Relaxed surfaces of ZrScN2 (P4/mmm)

Miller indices refer to the conventional cell with roughly a = 3.2 Å, c = 13.6 Å. A slab's termination, or an adsorbate's site, needn't be the most stable one. Unless it was free, the lattice is the bulk crystal's, which may come from another functional.

A (001) slab (6 N, 3 Sc and 3 Zr atoms), relaxed in r2SCAN with the first 4 atoms held:
12
Lattice="3.2135 0 0 0 3.2135 0 0 0 26.2903" pbc="T T F"
N 0 0 11.983
Sc 1.607 1.607 11.983
Sc 0 0 14.184
N 1.607 1.607 14.236
N 0 0 7.477
Zr 1.607 1.607 7.597
N 1.607 1.607 9.704
Sc 0 0 9.795
N 0 0 16.461
Zr 1.607 1.607 16.47
Zr 0 0 18.681
N 1.607 1.607 18.854

A (001) slab (6 N, 3 Sc and 3 Zr atoms), relaxed in r2SCAN with the first 4 atoms held:
12
Lattice="3.2135 0 0 0 3.2135 0 0 0 26.4142" pbc="T T F"
N 0 0 11.979
Zr 1.607 1.607 11.983
Zr 0 0 14.308
N 1.607 1.607 14.308
N 0 0 7.538
Sc 1.607 1.607 7.557
Sc 0 0 9.702
N 1.607 1.607 9.736
Zr 1.607 1.607 16.61
N 0 0 16.665
Sc 0 0 18.827
N 1.607 1.607 18.844

A (111) slab (30 N, 15 Sc and 15 Zr atoms), relaxed in r2SCAN with the first 24 atoms held:
60
Lattice="4.5445 0 0 2.2723 13.8035 0 0 0 25.8236" pbc="T T F"
Sc 4.545 8.138 10.841
N 2.272 8.189 10.85
Zr 2.272 10.388 11.217
N 4.545 10.384 11.216
N 2.272 12.681 11.6
Zr 4.545 12.681 11.6
N 2.272 1.175 11.983
Zr 4.545 1.171 11.983
N 4.545 3.371 12.35
Sc 2.272 3.422 12.358
N 2.272 5.593 12.72
Sc 4.545 5.593 12.72
Sc 2.272 7.764 13.083
N 4.545 7.815 13.091
N 2.272 10.01 13.458
Zr 4.545 10.014 13.458
Zr 2.272 12.307 13.841
N 4.545 12.307 13.841
Zr 2.272 0.797 14.224
N 4.545 0.801 14.224
N 2.272 2.996 14.591
Sc 4.545 3.048 14.599
Sc 2.272 5.219 14.962
N 4.545 5.219 14.962
N 2.272 2.122 7.509
Zr 4.545 2.133 7.592
N 4.545 4.136 7.954
Sc 2.272 4.22 8.021
N 2.272 6.369 8.305
Sc 4.545 6.369 8.367
Sc 2.272 8.503 8.686
N 4.545 8.558 8.65
N 2.272 10.766 8.96
Zr 4.545 10.738 9.084
N 4.545 12.99 9.306
Zr 2.272 12.966 9.421
Zr 2.272 1.439 9.634
N 4.545 1.555 9.66
N 2.272 3.754 10.119
Sc 4.545 3.779 10.181
Sc 2.272 5.966 10.527
N 4.545 5.978 10.48
N 2.272 7.424 15.328
Sc 4.545 7.384 15.275
N 4.545 9.642 15.71
Zr 2.272 9.673 15.693
N 2.272 11.954 16.122
Zr 4.545 12.038 16.209
Zr 4.545 0.497 16.398
N 2.272 0.478 16.459
N 4.545 2.633 16.791
Sc 2.272 2.699 16.758
N 2.272 4.847 17.147
Sc 4.545 4.861 17.1
Sc 2.272 7.003 17.453
N 4.545 7.033 17.514
Zr 4.545 9.201 17.808
N 2.272 9.229 17.966
Zr 2.272 11.32 18.239
N 4.545 11.34 18.351
